Relaxed structures: amorphous As40Ge15Te45

A learned potential made each cell by melting and quenching, and DFT then relaxed it at 0 K.

A cell of the glass, with its volume free (As40Ge15Te45), relaxed in r2SCAN+rVV10:
100
Lattice="14.6191 0 0 0 14.6191 0 0 0 14.6191" pbc="T T T"
Te 13.601 9.562 0.007
Ge 14.034 6.88 0.264
Te 4.113 0.716 0.425
Te 10.224 7.715 0.58
As 6.992 6.885 0.79
Te 2.28 11.708 0.922
Te 9.294 0.28 1.126
Te 8.517 10.874 1.149
As 12.636 12.918 1.181
As 1.855 14.299 1.258
As 5.075 5.483 1.53
As 1.676 4.404 1.634
As 0.051 2.432 1.77
Te 6.288 3.171 1.816
Ge 14.488 11.333 1.787
As 8.732 4.145 1.97
As 12.884 4.147 2.042
Te 2.572 8.151 2.048
As 12.04 8.919 2.098
Ge 11.005 11.22 2.219
As 5.15 10.34 2.348
Te 5.762 14.152 2.334
As 14.551 5.969 2.491
As 8.172 6.33 2.95
Te 12.879 14.45 3.266
As 7.094 11.573 3.37
As 1.964 14.244 3.732
As 5.792 6.022 3.838
Ge 5.612 8.504 3.949
Te 9.62 2.654 3.966
Te 2.644 3.703 3.971
As 0.745 1.814 4.103
As 3.489 11.179 4.056
Ge 11.759 4.161 4.216
Te 14.314 10.594 4.275
As 4.281 0.267 4.443
Te 11.073 6.671 4.621
Te 10.519 11.717 4.742
Te 2.074 7.86 4.768
Te 7.914 9.478 4.804
As 12.928 12.635 5.199
As 4.979 12.684 5.362
As 4.041 9.372 5.681
Ge 3.755 5.976 6.084
Te 6.609 2.912 6.155
As 13.15 3.909 6.263
Te 10.728 0.64 6.578
As 12.765 6.366 6.643
As 4.402 3.628 7.214
Te 5.973 7.119 7.191
Te 2.384 0.592 7.265
Te 1.674 11.084 7.371
Ge 3.591 12.89 7.427
Te 9.271 4.714 7.544
Ge 11.258 2.991 7.586
Te 6.655 14.353 7.829
Te 1.693 6.882 7.902
Te 9.637 8.255 7.897
Te 12.752 10.436 7.941
Ge 8.066 1.947 8.629
As 11.159 6.258 8.579
Te 9.033 11.991 8.575
Ge 10.836 13.857 8.834
As 5.576 5.1 8.869
As 4.195 1.709 9.092
Ge 2.383 9.169 9.052
Te 0.57 3.554 9.317
Te 13.17 12.749 9.39
As 5.14 12.89 9.387
As 10.688 10.059 9.479
Te 4.974 9.229 9.6
As 14.553 1.139 10.148
Te 11.615 2.795 10.213
As 3.674 5.815 10.324
As 1.715 13.893 10.256
Ge 2.915 3.429 10.41
As 10.017 0.758 10.581
Te 6.559 2.886 10.746
As 14.318 7.147 10.943
As 4.029 14.556 10.862
Te 0.806 9.537 11.124
As 7.251 6.664 11.534
Te 11.971 7.782 11.992
Ge 5.215 9.888 12.128
Te 7.743 9.17 12.174
As 7.14 13.282 12.225
Ge 11.873 14.508 12.158
As 5.028 5.949 12.46
As 0 1.553 12.59
Te 0.751 13.646 12.744
Te 10.928 12.081 12.812
Te 2.451 2.619 12.876
Te 0.73 5.734 12.95
Te 7.126 1.197 12.95
Te 4.882 12.269 13.271
Te 3.971 8.072 13.511
Te 8.287 5.386 13.615
As 11.87 6.056 13.996
Ge 8.835 12.947 14.054
Te 11.371 1.451 14.307

A cell of the glass, with its volume free (As40Ge15Te45), relaxed in r2SCAN+rVV10:
100
Lattice="14.6596 0 0 0 14.6596 0 0 0 14.6596" pbc="T T T"
Ge 8.6 8.798 0.031
As 5.242 11.249 0.332
Te 1.081 12.262 0.56
Ge 2.956 10.477 0.73
Ge 2.142 3.396 1.005
Te 13.644 1.615 1.342
As 3.261 0.188 1.449
Te 13.658 7.569 1.829
Te 4.168 4.868 1.862
Ge 12.902 5.08 2.05
As 2.624 6.988 2.073
Te 5.471 1.606 2.28
Te 10.346 4.758 2.542
Te 9.044 8.685 2.597
As 12.229 10.527 2.576
Te 8.972 0.936 2.781
As 4.613 8.293 2.753
Ge 14.612 11.393 2.775
Te 10.944 12.824 2.841
As 0.902 2.373 2.902
As 3.424 10.446 3.136
As 7.49 10.721 3.2
As 1.268 9.563 3.884
Te 14.517 4.503 4.017
Te 5.739 13.483 4.081
As 10.389 2.693 4.192
Te 7.591 5.446 4.358
Te 0.227 13.329 4.481
As 9.246 11.889 4.597
As 8.159 14.166 4.89
As 4.462 8.04 5.195
Ge 6.445 9.64 5.246
Te 3.863 3.628 5.427
As 8.462 3.329 5.648
Te 12.76 7.271 5.571
Ge 5.487 5.812 5.82
Te 12.961 10.062 5.815
As 0.847 10.957 5.942
As 11.053 14.65 6.194
Te 13.199 1.561 6.329
Te 5.296 11.736 6.323
Te 2.645 14.614 6.36
Te 8.27 8.516 6.786
Te 1.869 4.904 6.852
Te 10.143 4.72 7.124
As 12.317 12.735 7.125
Ge 4.237 1.716 7.54
As 10.725 10.963 7.823
Te 6.61 0.767 7.956
Te 1.585 8.983 8.015
Ge 11.558 2.74 8.057
Te 13.4 6.645 8.186
Te 5.842 5.664 8.429
As 10.398 0.605 8.539
Te 4.827 9.485 8.511
Te 1.749 13.275 8.616
Ge 7.439 9.852 8.889
Ge 3.4 4.858 8.975
Te 8.677 12.199 8.952
As 12.58 14.219 9.178
As 11.108 7.155 9.457
As 12.558 10.701 9.51
As 2.68 10.809 9.456
As 3.082 2.479 9.589
As 13.064 3.641 9.803
Ge 6.794 1.435 10.471
Te 1.86 6.329 10.529
As 8.692 3.011 10.695
Te 7.993 8.107 10.777
As 11.749 12.605 10.849
As 11.531 9.039 11.041
As 5.556 12.507 10.974
Te 11.591 5.286 11.256
As 4.672 2.239 11.459
Te 12.546 1.751 11.623
As 7.458 13.961 11.638
Te 0.535 10.347 11.839
Te 5.284 4.787 11.913
As 5.667 8.515 11.935
Te 1.254 4.02 12.05
As 13.665 8.197 12.003
As 9.929 1.376 12.07
Te 14.068 12.877 12.102
Te 3.447 13.584 12.07
As 7.868 4.716 12.317
Ge 6.107 10.827 12.735
Te 8.645 11.085 13.407
Te 10.326 6.968 13.944
Te 6.936 0.027 14.149
As 2.798 1.612 14.183
Ge 12.554 8.331 14.243
Te 6.349 7.526 14.26
Te 2.446 8.142 14.33
As 5.7 2.41 14.407
Te 10.041 2.603 14.408
As 0.786 5.042 14.418
Ge 4.521 13.503 14.468
As 7.806 3.873 14.641
As 13.314 3.859 14.632
Te 11.972 10.815 14.636

A cell of the glass, with its volume free (As40Ge15Te45), relaxed in r2SCAN+rVV10:
100
Lattice="14.5311 0 0 0 14.5311 0 0 0 14.5311" pbc="T T T"
Te 0.231 3.423 0.213
Te 8.819 5.235 0.197
As 6.804 13.768 0.185
As 4.949 6.519 0.29
As 12.228 13.003 0.397
Te 10.063 1.484 0.526
Ge 7.261 7.376 0.472
As 10.745 8.863 0.531
As 2.087 5.24 0.598
As 1.909 9.601 0.647
Te 2.076 12.208 0.724
Ge 11.528 5.009 1.615
Te 3.188 1.376 1.687
Ge 8.714 14.202 1.801
As 12.805 9.189 1.914
As 7.195 10.829 1.958
Te 13.772 6.751 2.089
Te 4.006 9.051 2.247
As 9.515 11.811 2.238
Te 13.826 1.046 2.302
Te 5.603 4.875 2.319
Ge 11.62 2.463 2.372
Ge 3.185 3.913 2.373
As 12.419 13.43 2.828
Te 7.601 8.371 2.864
As 10.351 5.981 3.632
Te 4.978 0.657 3.69
Te 14.389 12.087 3.858
Te 11.223 9.407 4.059
As 3.854 10.923 4.092
As 8.518 0.48 4.201
Te 8.819 3.941 4.219
Te 6.408 11.681 4.329
As 10.536 1.933 4.604
As 2.669 3.818 4.802
Te 0.804 8.47 4.773
As 1.839 1.45 4.915
As 5.018 3.065 4.931
Te 12.474 5.458 5.094
Te 9.31 12.876 5.542
Ge 12.885 8.029 5.588
Ge 7.075 5.431 6.047
As 12.931 11.533 6.003
As 11.782 13.773 6.136
Ge 3.961 9.656 6.247
Te 4.235 6.984 6.413
Te 14.267 1.451 6.505
Te 8.719 7.461 6.672
Ge 1.584 9.739 6.923
As 3.262 13.465 7.085
As 5.606 0.029 7.16
As 4.914 2.417 7.336
As 2.218 1.189 7.359
As 0.33 6.012 7.645
Te 0.36 11.873 7.789
Te 11.387 4.214 7.895
Te 9.061 1.065 7.964
Te 5.575 10.686 8.006
Te 12.628 8.432 8.141
Te 7.045 3.84 8.187
As 1.781 4.087 8.174
As 10.885 13.665 8.447
Te 9.192 10.047 8.888
As 3.887 7.316 9.015
As 9.914 7.507 9.008
Te 1.285 8.101 9.023
As 13.159 5.528 9.395
As 12.334 0.852 9.536
As 3.003 13.214 9.564
Ge 5.257 14.252 9.583
As 10.461 2.484 9.713
As 3.581 4.977 9.683
As 3.539 10.833 9.715
Te 0.234 3.303 10.185
Ge 12.51 12.151 10.419
Te 7.243 12.842 10.609
Te 4.272 1.893 10.679
Te 8.206 6.039 10.664
Te 6.241 8.724 11.189
Te 10.164 11.105 11.254
Ge 1.939 4.876 11.569
As 12.178 14.314 11.766
As 4.769 10.84 11.903
Te 14.177 10.649 12.027
Te 7.67 1.972 12.273
Te 11.626 3.815 12.303
Te 0.414 6.79 12.395
Te 0.158 0.173 12.501
Ge 10.037 5.911 12.503
Te 5.34 4.993 12.718
As 8.386 14.009 12.734
Te 4.002 0.162 12.794
Te 11.687 8.012 12.752
Te 3.228 8.87 12.949
Te 7.841 9.298 13.344
As 3.091 3.715 13.44
Ge 14.407 12.481 13.824
Ge 13.114 5.434 13.877
As 5.898 1.505 14.178
As 10.454 11.307 14.513

A cell of the glass, with its volume free (As40Ge15Te45), relaxed in r2SCAN+rVV10:
100
Lattice="14.6405 0 0 0 14.6405 0 0 0 14.6405" pbc="T T T"
As 7.468 5.581 0.085
Te 6.152 13.887 0.057
Te 3.925 6.4 0.404
Ge 9.67 12.544 0.655
Te 0.086 9.422 1.116
Te 1.822 13.046 1.166
Ge 9.906 8.981 1.29
Te 7.896 10.769 1.463
As 6.188 6.92 1.76
As 2.382 10.578 1.865
Te 6.265 2.795 1.968
As 13.101 11.361 1.961
Ge 12.166 1.193 2.12
Ge 11.443 5.795 2.116
Te 10.594 3.295 2.179
As 2.258 1.815 2.431
As 1.926 4.279 2.502
Te 10.61 13.75 2.799
Te 9.281 6.94 3.065
Ge 5.731 4.999 3.288
Ge 4.501 1.629 3.447
As 14.26 4.054 3.407
Te 11.54 9.742 3.446
As 13.511 6.43 3.465
Te 2.788 7.532 3.726
As 2.128 13.203 3.797
As 5.034 13.903 3.945
As 13.542 0.322 4.076
As 5.678 10.959 4.133
As 7.432 14.43 4.109
As 3.423 5.052 4.327
As 1.296 0.82 4.49
Te 0.336 11.489 4.723
As 7.89 12.04 4.718
Te 6.564 8.467 4.795
Te 8.903 3.011 5.42
Te 7.115 5.124 5.598
As 0.116 3.42 5.715
As 12.377 6.369 5.717
Te 12.573 1.944 5.91
Te 4.896 2.502 5.92
Ge 11.264 10.477 6.058
As 7.28 1.069 6.269
As 2.565 7.778 6.27
Ge 2.024 10.207 6.311
Te 4.488 11.315 6.467
Te 4.256 14.251 6.465
Te 12.038 12.92 6.576
Te 13.123 8.727 6.757
As 14.449 5.561 6.87
Te 5.175 7.973 7.062
As 9.118 9.873 7.177
As 7.857 11.966 7.206
Te 9.593 13.975 7.537
Te 0.509 0.233 8.151
Te 8.666 6.534 8.272
As 1.975 2.386 8.38
As 0.765 10.743 8.38
Te 10.082 2.525 8.831
As 7.499 2.856 8.896
Te 4.901 5.241 9.032
Te 13.329 4.755 9.119
As 2.834 11.797 9.18
As 0.489 8.445 9.348
As 3.961 1.534 9.588
Ge 9.571 9.723 9.646
As 7.379 5.115 9.993
Te 11.064 7.574 10.03
Te 6.74 13.737 10.101
Ge 0.649 3.415 10.222
Ge 1.468 13.535 10.168
Te 2.88 8.139 10.387
Te 7.037 9.361 10.362
Ge 4.181 3.603 10.889
Te 10.527 11.85 10.885
Ge 7.416 1.526 11.066
As 9.962 1.385 11.234
As 3.449 10.551 11.169
As 13.947 1.655 11.264
Te 13.394 8.761 11.315
Te 14.189 12.483 11.492
Te 3.139 0.217 11.744
As 2.13 4.597 11.813
Ge 8.234 12.568 11.9
Te 10.308 3.623 12.576
Te 5.935 3.304 12.773
As 7.155 10.536 12.781
Te 1.485 10.997 12.89
As 0.851 1.001 13.068
Ge 12.725 2.814 13.075
As 5.63 6.005 13.086
As 5.114 11.986 13.088
Te 9.046 7.372 13.582
As 1.874 3.177 13.794
As 8.583 14.184 13.765
Te 11.694 6.61 14.192
Te 12.648 0.467 14.304
Te 11.748 11.211 14.301
Te 14.264 4.463 14.395
Te 4.085 9.88 14.56

A cell of the glass, with its volume free (As40Ge15Te45), relaxed in r2SCAN+rVV10:
100
Lattice="14.63 0 0 0 14.63 0 0 0 14.63" pbc="T T T"
Te 3.053 4.128 0.065
As 8.198 9.154 0.617
As 7.633 11.623 0.559
As 2.501 1.652 0.899
As 6.88 3.858 1.326
Ge 5.846 8.877 1.327
As 10.7 12.34 1.277
Te 5.096 11.37 1.406
Te 4.831 0.585 1.496
Te 12.916 8.549 1.516
Te 12.088 5.408 1.865
Te 13.039 11.383 1.913
Ge 4.659 4.764 1.974
As 12.894 2.875 2.086
Te 8.265 5.78 2.53
As 2.495 8.388 2.452
Te 14.589 14.483 2.451
Te 9.114 0.972 2.58
Ge 4.624 7.134 2.628
As 0.418 3.853 2.806
As 1.711 1.805 3.256
As 10.513 13.584 3.478
Te 1.717 11.645 3.778
Te 10.24 8.52 3.945
As 13.936 8.813 3.938
As 1.045 7.046 3.99
As 8.56 12.068 4.012
Te 3.579 4.134 4.245
Ge 12.397 5.459 4.451
As 3.279 9.678 4.47
Te 6.58 9.221 4.827
Te 6.659 13.784 4.833
As 7.259 5.511 4.917
Ge 8.269 1.387 5.032
As 5.206 6.893 5.026
As 6.302 3.158 5.074
Te 10.335 4.082 5.182
As 14.53 4.437 5.178
As 12.266 7.719 5.381
As 2.498 13.38 5.622
As 2.14 8.004 6.035
Te 13.921 2.043 6.062
As 8.83 8.888 6.143
As 9.112 11.374 6.341
Te 11.724 11.387 6.506
Te 10.121 0.272 6.629
Ge 11.468 2.485 6.84
Te 0.376 9.725 6.914
Te 3.287 1.681 7.099
Te 0.353 13.559 7.136
Te 3.632 11.639 7.303
Te 6.312 12.423 7.531
Ge 6.448 3.459 7.613
Te 8.141 5.476 8.053
Te 4.019 4.005 8.424
Te 0.465 6.015 8.662
Ge 1.775 0.371 8.89
Te 11.511 7.8 8.975
Ge 14.084 8.384 8.994
Te 7.145 1.442 9.116
Te 6.52 8.207 9.198
As 11.769 11.689 9.156
Te 11.712 3.34 9.31
As 9.332 11.321 9.625
Te 11.638 14.31 9.562
Ge 14.571 1.883 9.799
Te 5.585 10.733 9.939
As 9.612 4.815 10.048
Te 2.917 12.88 10.129
Ge 10.049 9.193 10.615
As 0.307 9.957 10.688
As 2.456 8.679 10.786
Ge 8.105 3.075 10.889
Ge 0.335 5.546 11.229
As 8.174 7.672 11.16
Te 13.851 14.368 11.309
Te 1.522 3.246 11.515
Te 4.199 1.057 11.908
Te 5.981 4.278 11.89
As 9.431 12.183 11.981
As 9.49 1.595 12.278
As 3.42 10.235 12.476
Te 12.736 5.728 12.602
As 1.531 7.223 12.594
As 7.078 11.622 12.687
As 12.403 3.123 12.796
As 14.327 8.873 12.829
Te 11.046 10.231 12.827
Ge 7.277 9.183 12.92
Te 2.406 13.847 12.861
Te 4.853 8.133 13.422
Te 9.497 5.493 13.549
Te 7.65 0.284 13.56
As 5.622 1.962 13.997
Te 1.296 10.574 14.049
As 10.299 3.024 14.137
As 6.94 5.492 14.058
Te 11.584 14.08 14.138
Ge 14.094 0.327 14.5
As 14.114 2.828 14.542

A cell of the glass, with its volume free (As40Ge15Te45), relaxed in r2SCAN+rVV10:
100
Lattice="14.5902 0 0 0 14.5902 0 0 0 14.5902" pbc="T T T"
Te 0.771 3.089 0.218
As 11.216 8.303 0.21
As 2.032 5.389 0.402
Ge 5.749 8.069 0.387
Te 3.046 8.825 0.442
Te 4.406 13.666 0.409
Te 8.926 2.169 0.692
As 9.888 12.75 0.823
As 0.924 12.382 1.14
Te 6.036 5.638 1.412
As 12.904 6.971 1.408
As 13.263 13.411 1.655
Te 7.856 8.953 1.821
Te 11.526 4.833 1.971
As 8.462 14.463 1.998
As 2.476 14.072 2.176
As 4.979 11.438 2.674
As 4.007 3.305 2.856
Te 1.328 5.788 2.936
As 13.95 0.777 2.975
Te 0.635 10.445 3.006
Te 11.017 10.016 3.235
Ge 6.42 7.424 3.344
As 9.593 5.974 3.374
Ge 12.99 11.708 3.438
As 12.836 8.167 3.599
Te 11.607 1.638 3.797
Te 4.301 9.141 3.797
Te 5.586 1.39 3.89
Te 7.168 12.265 3.91
As 10.188 14.049 3.851
As 1.698 3.355 3.993
As 3.207 12.626 4.052
Te 8.573 3.66 4.195
As 4.48 5.176 4.423
Ge 11.358 6.73 5.005
As 0.306 14.196 4.994
As 3.922 0.058 5.399
As 7.896 10.328 5.523
As 6.585 4.584 5.658
As 7.283 6.939 5.658
Te 12.795 12.879 5.767
Te 12.594 4.607 5.89
As 8.7 14.45 5.854
As 3.064 3.924 5.972
Te 0.801 7.587 5.98
As 5 7.722 6.329
Te 0.042 1.653 6.616
As 5.713 10.09 6.786
Te 11.112 8.44 6.989
Te 9.139 12.097 7.042
As 5.514 13.553 7.013
Te 2.739 10.757 7.083
Ge 2.071 5.735 7.292
Te 10.281 0.87 7.744
Ge 13.489 7.651 7.846
Te 0.109 10.988 7.912
As 6.293 1.057 8.222
Te 9.369 3.998 8.338
As 12.756 5.391 8.407
As 3.611 12.849 8.448
As 6.696 4.433 8.594
Te 4.186 6.619 8.649
As 0.83 0.411 8.827
Te 2.924 2.053 8.768
Te 0.524 4.479 9.023
Te 8.187 6.52 8.958
Te 6.685 9.771 9.176
As 8.243 0.088 9.491
Te 0.074 8.921 9.795
Ge 4.932 11.52 10.03
Te 13.415 1.623 10.057
As 4.885 1.112 10.264
Te 10.744 8.847 10.904
Ge 10.445 3.495 11.003
Ge 8.454 1.955 11.223
Te 6.137 3.33 11.163
Te 13.861 12.134 11.192
Te 2.872 10.69 11.387
As 10.312 12.649 11.401
Te 6.292 13.169 11.566
Te 2.446 6.355 11.659
As 8.255 11.383 11.797
Ge 13.647 0.021 12.092
Ge 11.82 10.841 12.235
Te 13.16 5.251 12.437
Te 6.246 8.161 12.405
Ge 3.676 8.488 12.493
Te 9.205 5.28 12.572
Ge 11.228 6.972 12.703
Te 1.606 14.409 12.691
As 2.396 2.313 12.886
As 8.003 0.699 13.313
As 0.366 9.148 13.363
Ge 10.119 14.073 13.356
Ge 0.478 6.711 13.475
Te 11.984 1.26 13.733
Te 4.605 1.718 14.25
As 12.881 10.062 14.383
Te 7.94 11.335 14.4
